Relaxed crystal structures

IrCu7 (Fm-3m), relaxed in r2SCAN:
{"group": "Fm-3m", "cell": {"a": 7.25}, "sites": [["Ir", "4a", 0, 0, 0], ["Cu", "4b", 0.5, 0.5, 0.5], ["Cu", "24d", 0, 0.25, 0.25]]}

IrCu8 (I4/mmm), relaxed in r2SCAN:
{"group": "I4/mmm", "cell": {"a": 7.621, "c": 3.664}, "sites": [["Ir", "2a", 0, 0, 0], ["Cu", "8h", 0.3308, 0.3308, 0], ["Cu", "8i", 0.3364, 0, 0]]}

IrCu8 (P-31m), relaxed in r2SCAN:
{"group": "P-31m", "cell": {"a": 4.426, "c": 6.289}, "sites": [["Ir", "1a", 0, 0, 0], ["Cu", "2c", "1/3", "2/3", 0], ["Cu", "6k", 0.3354, 0, 0.3372]]}

IrPdCu6 (Fm-3m), relaxed in r2SCAN:
{"group": "Fm-3m", "cell": {"a": 7.33}, "sites": [["Ir", "4a", 0, 0, 0], ["Pd", "4b", 0.5, 0.5, 0.5], ["Cu", "24d", 0, 0.25, 0.25]]}

IrCu6Ga (Fm-3m), relaxed in r2SCAN:
{"group": "Fm-3m", "cell": {"a": 7.315}, "sites": [["Ir", "4a", 0, 0, 0], ["Ga", "4b", 0.5, 0.5, 0.5], ["Cu", "24d", 0, 0.25, 0.25]]}

RhCu6Au (Fm-3m), relaxed in r2SCAN:
{"group": "Fm-3m", "cell": {"a": 7.381}, "sites": [["Rh", "4a", 0, 0, 0], ["Au", "4b", 0.5, 0.5, 0.5], ["Cu", "24d", 0, 0.25, 0.25]]}

RhCu6Au (Immm), relaxed in r2SCAN:
{"group": "Immm", "cell": {"a": 5.415, "b": 5.243, "c": 7.137}, "sites": [["Rh", "2a", 0, 0, 0], ["Au", "2b", 0, 0.5, 0.5], ["Cu", "2c", 0.5, 0.5, 0], ["Cu", "2d", 0.5, 0, 0.5], ["Cu", "8k", 0.25, 0.25, 0.25]]}

RhCu6Au (Cmcm), relaxed in r2SCAN:
{"group": "Cmcm", "cell": {"a": 5.279, "b": 14.455, "c": 5.268}, "sites": [["Rh", "4c", 0, 0.1255, 0.25], ["Au", "4c", 0, 0.3757, 0.25], ["Cu", "4c", 0, 0.6241, 0.25], ["Cu", "4c", 0, 0.8746, 0.25], ["Cu", "8d", 0.25, 0.25, 0], ["Cu", "8e", 0.2415, 0, 0]]}

RhCu6Au (Cmmm), relaxed in r2SCAN:
{"group": "Cmmm", "cell": {"a": 5.278, "b": 7.209, "c": 5.293}, "sites": [["Rh", "2a", 0, 0, 0], ["Au", "2c", 0.5, 0, 0.5], ["Cu", "2b", 0.5, 0, 0], ["Cu", "2d", 0, 0, 0.5], ["Cu", "8m", 0.25, 0.25, 0.2419]]}
